Relaxed structures: In0.5625Ga0.4375As/InAs0.8125P0.1875 on InP(001)

Each layer is strained to the substrate's lattice, and an alloy is one quasirandom cell.

A superlattice of the two layers (As44Ga11In37P4), relaxed in r2SCAN:
96
Lattice="8.3226 0 0 0 8.3226 0 0 0 36.3916" pbc="T T T"
Ga 4.179 4.227 0.751
In 8.303 4.179 0.751
In 4.18 8.264 0.798
In 8.299 8.301 0.821
As 2.174 4.254 2.181
As 6.148 4.173 2.253
As 6.232 0.003 2.428
As 2.084 8.227 2.355
In 2.101 2.138 3.732
Ga 6.212 2.146 3.706
Ga 2.093 6.18 3.696
Ga 6.227 6.19 3.699
As 4.163 6.15 5.072
As 8.318 6.138 5.051
As 4.273 2.18 5.196
As 8.205 2.188 5.153
Ga 4.198 4.206 6.576
Ga 8.283 4.199 6.566
In 4.198 8.287 6.592
In 8.277 8.291 6.587
As 2.08 4.17 7.878
As 6.241 4.269 8
As 2.086 0.013 8.093
As 6.227 8.221 8.214
In 6.225 2.146 9.574
In 2.107 2.16 9.566
In 2.104 6.184 9.558
Ga 6.229 6.18 9.563
As 8.22 6.208 10.976
As 0.006 2.1 11.101
As 4.274 6.124 11.066
As 4.165 2.207 11.191
Ga 4.209 4.206 12.621
In 8.29 4.198 12.628
In 4.203 8.289 12.571
In 8.28 8.275 12.574
As 2.184 4.277 14.03
As 2.082 8.208 14.086
As 6.24 0.003 14.212
As 6.153 4.165 14.156
In 2.095 2.095 15.498
Ga 2.106 6.228 15.519
Ga 6.224 6.232 15.54
Ga 6.225 2.095 15.551
As 0.008 6.219 16.863
As 4.159 6.244 16.912
As 4.247 2.079 16.989
As 8.235 2.1 16.962
In 4.178 4.183 18.527
In 8.306 4.194 18.526
In 4.179 8.301 18.529
In 8.307 8.287 18.485
As 2.082 4.174 20.082
As 6.241 4.192 20.118
As 2.071 8.307 20.068
As 6.253 8.288 20.104
In 2.071 2.075 21.633
In 6.251 2.074 21.639
In 2.112 6.245 21.681
In 6.208 6.244 21.724
As 0.002 2.078 23.228
As 4.159 2.077 23.199
As 0.01 6.24 23.243
P 4.149 6.242 23.217
In 4.157 4.196 24.736
In 4.157 8.284 24.737
In 0.002 0.001 24.812
In 0.002 4.156 24.811
As 6.216 4.164 26.349
As 6.215 8.316 26.346
As 2.105 4.163 26.353
As 2.105 8.316 26.351
In 2.124 2.076 27.922
In 6.197 2.076 27.921
In 2.119 6.242 27.93
In 6.202 6.242 27.929
P 4.159 2.077 29.441
P 4.16 6.24 29.445
As 0.001 2.067 29.462
As -0.001 6.251 29.463
In 4.157 0 30.919
In 4.157 4.155 30.916
In 0.003 4.162 31.023
In 0.003 8.316 31.063
As 2.116 4.167 32.547
As 6.205 4.156 32.532
As 2.138 8.31 32.577
As 6.185 8.32 32.563
In 2.124 2.091 34.123
In 6.198 2.091 34.122
In 6.16 6.223 34.118
In 2.166 6.224 34.158
As -0.001 2.058 35.635
As 8.306 6.261 35.593
P 4.184 6.151 35.731
As 4.161 2.171 35.77
